Rb2NaCoH6 (P-3m1)

Rb2NaCoH6 was derived from Rb2NaMnH6 (P-3m1; itself a constructed crystal) by replacing Mn by Co.

The geometry is from PBEsol (VASP, 520 eV cutoff) under symmetry constraints. Single-point runs followed with the hybrid HSE06 (VASP). Values from the machine-learned potential SevenNet-0 and r2SCAN (GPAW) follow a separate relaxation.

Computing times, on virtual CPUs of a shared Intel Xeon server
Method | k-points | One run
PBEsol (VASP) | 7×7×6 | not given
r2SCAN (GPAW) | 7×7×6 | 2 min on 6 CPUs
r2SCAN (Quantum ESPRESSO) | 7×7×6 | not given
HSE06 (VASP) | 6×6×6 | not given
HSEsol (VASP) | 3×3×3 | not given
SevenNet-0 | n/a | under 1 s on 1 CPU
PBEsol+DMFT (w2dynamics) | 6×6×6 | not given
One run is the wall time to compute the 10-atom cell from scratch, at fixed geometry with those k-points, plus any analysis of its bands, orbitals and charges, which differs between methods. HSE06 (VASP) takes its exact exchange from every second k-point along each axis. Semilocal runs correct the energies, forces and stresses of HSEsol (VASP) for a coarse k-mesh, and a single run's time leaves them out. DMFT's k-points and times are for primitive cells, which can have fewer atoms, and one run covers its bands and all the iterations of its loop.

The properties listed below are for a state with no moment on Co.

The crystal is trigonal (P-3m1). Its primitive cell in POSCAR format:
Rb2NaCoH6
1.0
5.8833 0 0
-2.9416 5.0951 0
0 0 5.4521
H Na Co Rb
6 1 1 2
Direct
0.2532 0.1266 0.6594
0.7468 0.8734 0.3406
0.8734 0.1266 0.6594
0.1266 0.8734 0.3406
0.8734 0.7468 0.6594
0.1266 0.2532 0.3406
0 0 0
0 0 0.5
0.6667 0.3333 0.3246
0.3333 0.6667 0.6754

Property | Method and value
Band gap (eV) | PBEsol gives 1.86, HSE06 gives 4.20, r2SCAN gives 2.41
Formation energy (eV/atom) | PBEsol gives −0.262, SevenNet-0 gives −0.214
Volume per atom (Å³) | PBEsol gives 16.34, SevenNet-0 gives 16.17, r2SCAN gives 16.56
Bulk modulus (GPa) | PBEsol gives 14, SevenNet-0 gives 11, r2SCAN gives 14
Shear modulus (GPa) | PBEsol gives 9, SevenNet-0 gives 7, r2SCAN gives 10
Debye temperature from elasticity (K) | PBEsol gives 244, SevenNet-0 gives 206, r2SCAN gives 248
Highest TO phonon at Γ (cm⁻¹) | SevenNet-0 gives 1731

In PBEsol the gap is direct; the valence edge is mainly Co d. Dynamical mean-field theory (PBEsol+DMFT in w2dynamics; U = 7.3 eV and J = 0.88 eV on Co d) describes the paramagnet at 600 K. Such results depend on U and J, and a gap is typically 0.6 eV off. The paramagnet is an insulator, whose states are 97% Co d just below the gap and 24% just above. It has a gap of about 2.3 eV and no large unscreened d moment.

At 0 K, BEEF-vdW in the program VASP finds no imaginary vibration at the zone centre, though SevenNet-0 finds it unstable, with imaginary vibration at the zone centre (down to 291i cm⁻¹).